Relaxed point defects in CaPdO3 (P21/m)

Each is one defect in a periodic cell, named by the atoms that it adds and removes. Nearby atoms may have rearranged, and its site needn't be the most stable one. Unless it was free, the lattice is the bulk crystal's, which may come from another functional.

Pd in place of one Ca atom (Ca23O72Pd25, charge +1, atomic moments summing to 0.9 μB), loosely relaxed in r2SCAN:
120
Lattice="8.9065 -6.2545 0.0004 8.9065 6.2545 0.0004 -2.7254 0 12.1619" pbc="T T T"
O 7.824 -5.472 0.191
O 7.82 -2.357 0.211
O 7.816 0.783 0.207
O 7.82 3.923 0.211
Ca 11.762 -2.346 0.679
Ca 2.88 0.783 0.675
Ca 11.743 0.783 0.686
Ca 11.762 3.911 0.679
O 5.217 -2.36 1.046
O 14.124 -2.33 1.046
O 5.209 0.782 1.036
O 14.105 0.782 1.055
Pd 8.633 -3.902 1.273
Pd 8.608 -0.783 1.299
Pd 8.608 2.348 1.299
Pd 8.633 5.467 1.273
O 0.673 0.782 2.1
O 9.519 -2.349 2.173
O 9.5 0.783 2.182
O 9.518 3.914 2.174
O 3.209 -0.781 2.333
O 12.137 -0.792 2.329
O 3.209 2.346 2.334
O 12.138 2.357 2.329
Pd 5.224 -3.929 2.387
Pd 5.227 -0.789 2.362
Pd 14.13 -0.76 2.388
Pd 5.227 2.354 2.361
O 7.226 -0.813 2.685
O 7.225 2.378 2.684
O 7.299 -4.021 2.751
O 16.205 -0.669 2.751
O 5.066 -2.351 3.597
O 5.072 0.783 3.583
O 13.893 0.783 3.605
O 5.066 3.916 3.597
Pd 8.337 -5.472 3.883
Ca 2.574 -2.345 4.099
Ca 11.48 -2.345 4.099
Ca 2.655 0.782 4.127
Ca 11.451 0.783 4.143
Ca 7.958 -2.382 4.303
Ca 8.009 0.783 4.261
Ca 7.958 3.947 4.303
O 9.623 -4.044 4.6
O 9.742 -0.816 4.603
O 0.717 -0.645 4.6
O 9.742 2.38 4.603
O 6.544 -0.781 5.547
O 6.543 2.346 5.547
O 6.527 -3.889 5.559
Pd 5.243 -2.345 5.591
O 3.955 -0.765 5.564
O 12.877 -0.781 5.579
Pd 5.257 0.782 5.58
Pd 14.181 0.782 5.576
O 3.956 2.329 5.563
O 12.878 2.346 5.579
Pd 5.243 3.91 5.591
O 6.527 5.455 5.559
O 11.043 -2.375 6.533
O 2.137 -2.315 6.532
Pd 9.745 -3.937 6.592
O 8.481 -2.35 6.641
Pd 0.839 -0.752 6.591
Pd 9.784 -0.791 6.58
O 2.129 0.783 6.565
O 8.501 0.782 6.633
O 11.061 0.783 6.559
Pd 9.784 2.356 6.58
O 8.481 3.914 6.641
O 8.453 -5.472 6.675
O 5.28 -2.339 7.566
O 5.287 0.783 7.555
O 14.194 0.783 7.555
O 5.28 3.904 7.566
Ca 7.017 -3.908 7.914
Ca 7.036 -0.779 7.913
Ca 7.036 2.344 7.913
Ca 7.017 5.472 7.914
Ca 3.582 -0.782 8.027
Ca 12.49 -0.778 8.029
Ca 3.582 2.347 8.027
Ca 12.49 2.343 8.029
O 10.055 -3.899 8.559
O 1.148 -0.791 8.558
O 10.048 -0.781 8.569
O 10.048 2.346 8.569
O 7.885 -5.472 9.48
O 7.881 -2.341 9.485
O 7.88 0.783 9.491
O 7.881 3.906 9.485
O 2.989 -2.346 9.83
Pd 9.886 -2.34 9.798
O 11.896 -2.345 9.83
Pd 0.981 0.782 9.787
O 2.991 0.782 9.828
Pd 9.885 0.783 9.8
O 11.897 0.782 9.831
Pd 9.886 3.905 9.798
O 5.616 -3.907 10.015
O 5.611 -0.778 10.023
O 5.611 2.344 10.023
O 5.616 5.472 10.015
Pd 6.522 -5.472 10.88
Pd 6.521 -2.339 10.887
Pd 6.519 0.783 10.897
Pd 6.521 3.904 10.887
O 1.014 -0.774 11.118
O 9.924 -0.782 11.128
O 1.014 2.339 11.118
O 9.924 2.347 11.128
Ca 3.381 -3.909 11.459
Ca 3.39 -0.781 11.46
Ca 12.287 -0.781 11.459
Ca 3.39 2.346 11.46
O 7.316 -3.9 11.981
O 7.317 -0.78 11.995
O 7.317 2.345 11.995
O 7.316 5.464 11.981
